Relaxed crystal structures

Sr6Bi2Te3 (C2/m), relaxed in r2SCAN+rVV10:
{"group": "C2/m", "cell": {"a": 8.263, "b": 14.194, "c": 8.345, "beta": 108.55}, "sites": [["Bi", "4g", 0, 0.17, 0], ["Te", "2c", 0, 0, 0.5], ["Te", "4h", 0, 0.653, 0.5], ["Sr", "4i", 0.2229, 0, 0.2499], ["Sr", "8j", 0.2703, 0.3181, 0.2624]]}

Ba7Bi2Te4 (P1), relaxed in r2SCAN+rVV10:
{"group": "P1", "cell": {"a": 8.93, "b": 9.024, "c": 9.01, "alpha": 108.95, "beta": 109.32, "gamma": 109.2}, "sites": [["Bi", "1a", 0.25, 0.625, 0.375], ["Bi", "1a", 0.7198, 0.8278, 0.1041], ["Te", "1a", 0.3778, 0.2325, 0.6429], ["Te", "1a", 0.1015, 0.6948, 0.8346], ["Te", "1a", 0.6357, 0.3556, 0.2477], ["Te", "1a", 0.8459, 0.0982, 0.7148], ["Ba", "1a", 0.4541, -0.0176, 0.3163], ["Ba", "1a", 0.0031, 0.3003, 0.4501], ["Ba", "1a", 0.3232, 0.4474, 0.0053], ["Ba", "1a", 0.639, 0.6275, 0.6426], ["Ba", "1a", 0.4877, -0.0322, 0.8433], ["Ba", "1a", 0.8494, 0.4787, -0.0078], ["Ba", "1a", -0.0149, 0.8286, 0.4846]]}

Ba11Bi4Te5 (Cc), relaxed in r2SCAN+rVV10:
{"group": "Cc", "cell": {"a": 25.521, "b": 14.852, "c": 9.048, "beta": 90.08}, "sites": [["Te", "4a", 0.9792, 0.1849, 0.4167], ["Te", "4a", 0.1051, 0.9321, 0.3855], ["Te", "4a", 0.2512, 0.8813, 0.7375], ["Te", "4a", 0.6424, 0.1842, 0.078], ["Te", "4a", 0.5796, 0.879, 0.0708], ["Bi", "4a", 0.9181, 0.8769, 0.4104], ["Bi", "4a", 0.3053, 0.1869, 0.7437], ["Bi", "4a", 0.4375, 0.936, 0.7393], ["Bi", "4a", 0.7661, 0.9359, 0.0778], ["Ba", "4a", 0.0071, 0.0177, 0.145], ["Ba", "4a", 0.3335, -0.0011, 0.4694], ["Ba", "4a", 0.6646, -0.001, 0.8048], ["Ba", "4a", 0.0301, 0.7487, 0.2751], ["Ba", "4a", 0.3669, 0.7473, 0.6095], ["Ba", "4a", 0.694, 0.7453, 0.9696], ["Ba", "4a", 0.4359, 0.1798, 0.6158], ["Ba", "4a", 0.7724, 0.1758, 0.9466], ["Ba", "4a", 0.855, 0.0696, 0.2792], ["Ba", "4a", 0.1839, 0.0823, 0.5772], ["Ba", "4a", 0.5221, 0.0757, 0.9375]]}

Ca9Bi2Te6 (Cmc21), relaxed in r2SCAN+rVV10:
{"group": "Cmc2_1", "cell": {"a": 4.502, "b": 14.974, "c": 33.482}, "sites": [["Bi", "4a", 0, 0.0605, 0.25], ["Bi", "4a", 0, 0.8245, 0.1676], ["Te", "4a", 0, 0.8064, 0.3214], ["Te", "4a", 0, 0.5585, 0.1055], ["Te", "4a", 0, 0.5344, 0.3792], ["Te", "4a", 0, 0.2837, 0.048], ["Te", "4a", 0, 0.2592, 0.4333], ["Te", "4a", 0, 0.011, -0.0073], ["Ca", "4a", 0, 0.7042, 0.2414], ["Ca", "4a", 0, 0.4632, 0.1868], ["Ca", "4a", 0, 0.4466, 0.2972], ["Ca", "4a", 0, 0.197, 0.1338], ["Ca", "4a", 0, 0.1659, 0.3467], ["Ca", "4a", 0, 0.917, 0.0803], ["Ca", "4a", 0, 0.8962, 0.4084], ["Ca", "4a", 0, 0.6485, 0.0201], ["Ca", "4a", 0, 0.6251, 0.4646]]}

Sr9Bi2Te6 (P21/c), relaxed in r2SCAN+rVV10:
{"group": "P2_1/c", "cell": {"a": 8.205, "b": 35.353, "c": 9.445, "beta": 106.71}, "sites": [["Bi", "4e", 0.1221, 0.2512, 0.5303], ["Bi", "4e", 0.6319, 0.1737, 0.4085], ["Te", "4e", 0.6328, 0.1702, 0.9078], ["Te", "4e", 0.0911, 0.1122, 0.2714], ["Te", "4e", 0.0964, 0.1132, 0.7754], ["Te", "4e", 0.5431, 0.057, 0.135], ["Te", "4e", 0.5432, 0.0569, 0.6365], ["Te", "2a", 0, 0, 0], ["Te", "2c", 0, 0, 0.5], ["Sr", "4e", 0.4145, 0.2512, 0.3532], ["Sr", "4e", 0.9129, 0.1943, 0.2301], ["Sr", "4e", 0.912, 0.1945, 0.7263], ["Sr", "4e", 0.3646, 0.1429, 0.0955], ["Sr", "4e", 0.3643, 0.1424, 0.5866], ["Sr", "4e", 0.8129, 0.0863, 0.4536], ["Sr", "4e", 0.8158, 0.0845, 0.9535], ["Sr", "4e", 0.2737, 0.0277, 0.3187], ["Sr", "4e", 0.2735, 0.0277, 0.818]]}

Ba9Bi2Te6 (P21/c), relaxed in r2SCAN+rVV10:
{"group": "P2_1/c", "cell": {"a": 8.626, "b": 37.275, "c": 9.917, "beta": 106.67}, "sites": [["Bi", "4e", 0.1267, 0.2505, 0.5315], ["Bi", "4e", 0.6331, 0.1733, 0.4083], ["Te", "4e", 0.6367, 0.1697, 0.9089], ["Te", "4e", 0.0926, 0.1124, 0.2719], ["Te", "4e", 0.0959, 0.1132, 0.775], ["Te", "4e", 0.5437, 0.0569, 0.1351], ["Te", "4e", 0.5434, 0.0569, 0.6366], ["Te", "2a", 0, 0, 0], ["Te", "2c", 0, 0, 0.5], ["Ba", "4e", 0.4196, 0.2516, 0.3545], ["Ba", "4e", 0.9165, 0.1945, 0.2306], ["Ba", "4e", 0.9146, 0.1948, 0.727], ["Ba", "4e", 0.3673, 0.1421, 0.095], ["Ba", "4e", 0.3664, 0.142, 0.588], ["Ba", "4e", 0.8143, 0.086, 0.4537], ["Ba", "4e", 0.8173, 0.0844, 0.9539], ["Ba", "4e", 0.2736, 0.0278, 0.3188], ["Ba", "4e", 0.273, 0.0279, 0.8177]]}

Ca9Bi2Te6 (P21/c), relaxed in r2SCAN+rVV10:
{"group": "P2_1/c", "cell": {"a": 7.815, "b": 33.48, "c": 9.001, "beta": 106.71}, "sites": [["Bi", "4e", 0.1202, 0.2514, 0.5298], ["Bi", "4e", 0.6314, 0.1745, 0.4085], ["Te", "4e", 0.6309, 0.171, 0.9072], ["Te", "4e", 0.0905, 0.1126, 0.2713], ["Te", "4e", 0.0966, 0.1136, 0.7755], ["Te", "4e", 0.5428, 0.0574, 0.1351], ["Te", "4e", 0.543, 0.0573, 0.6363], ["Te", "2a", 0, 0, 0], ["Te", "2c", 0, 0, 0.5], ["Ca", "4e", 0.4094, 0.251, 0.3519], ["Ca", "4e", 0.9106, 0.1946, 0.2295], ["Ca", "4e", 0.9107, 0.1948, 0.7259], ["Ca", "4e", 0.3629, 0.144, 0.0958], ["Ca", "4e", 0.3629, 0.1433, 0.5856], ["Ca", "4e", 0.8121, 0.0868, 0.4535], ["Ca", "4e", 0.815, 0.0848, 0.9532], ["Ca", "4e", 0.274, 0.0277, 0.3188], ["Ca", "4e", 0.2741, 0.0277, 0.8182]]}

Sr9Bi2Te6 (P-1), relaxed in r2SCAN+rVV10:
{"group": "P-1", "cell": {"a": 8.205, "b": 35.393, "c": 9.444, "alpha": 90, "beta": 106.7, "gamma": 92.2}, "sites": [["Bi", "2i", 0.1076, 0.1173, 0.2774], ["Bi", "2i", 0.6119, 0.1945, 0.4028], ["Bi", "2i", 0.611, 0.1921, 0.9025], ["Bi", "2i", 0.1349, 0.2695, 0.7844], ["Te", "1a", 0, 0, 0], ["Te", "1b", 0, 0, 0.5], ["Te", "2i", 0.5561, 0.0556, 0.1378], ["Te", "2i", 0.5625, 0.0559, 0.6418], ["Te", "2i", 0.1083, 0.1137, 0.7767], ["Te", "2i", 0.1367, 0.2732, 0.2838], ["Te", "2i", 0.6051, 0.331, 0.6499], ["Te", "2i", 0.6104, 0.33, 0.154], ["Te", "2i", 0.0678, 0.3864, 0.5163], ["Te", "2i", 0.0681, 0.3867, 0.0177], ["Te", "2i", 0.5336, 0.4427, 0.8836], ["Te", "2i", 0.5348, 0.4435, 0.3835], ["Te", "2i", 0.0002, 0.4999, 0.2501], ["Sr", "2i", 0.2719, 0.0302, 0.3184], ["Sr", "2i", 0.2747, 0.0283, 0.8182], ["Sr", "2i", 0.8358, 0.0858, 0.9631], ["Sr", "2i", 0.8353, 0.0855, 0.4546], ["Sr", "2i", 0.393, 0.1377, 0.1002], ["Sr", "2i", 0.3931, 0.1375, 0.5964], ["Sr", "2i", 0.904, 0.1946, 0.2254], ["Sr", "2i", 0.9037, 0.1922, 0.7257], ["Sr", "2i", 0.4122, 0.2489, 0.6049], ["Sr", "2i", 0.4113, 0.2487, 0.1013], ["Sr", "2i", 0.8735, 0.3004, 0.4729], ["Sr", "2i", 0.8737, 0.3012, 0.9639], ["Sr", "2i", 0.3312, 0.3568, 0.8334], ["Sr", "2i", 0.3352, 0.359, 0.3332], ["Sr", "2i", 0.8032, 0.4155, 0.7007], ["Sr", "2i", 0.8028, 0.4152, 0.2008], ["Sr", "2i", 0.2681, 0.4719, 0.0665], ["Sr", "2i", 0.2671, 0.4713, 0.5673]]}

Sr9Bi2Te6 (P-3m1), relaxed in r2SCAN+rVV10:
{"group": "P-3m1", "cell": {"a": 4.907, "c": 31.347}, "sites": [["Sr", "1a", 0, 0, 0], ["Te", "2d", "1/3", "2/3", 0.0591], ["Sr", "2d", "1/3", "2/3", 0.8818], ["Te", "2c", 0, 0, 0.1773], ["Sr", "2d", "1/3", "2/3", 0.2364], ["Te", "2d", "1/3", "2/3", 0.7045], ["Sr", "2c", 0, 0, 0.3543], ["Bi", "2d", "1/3", "2/3", 0.4179], ["Sr", "2d", "1/3", "2/3", 0.5397]]}
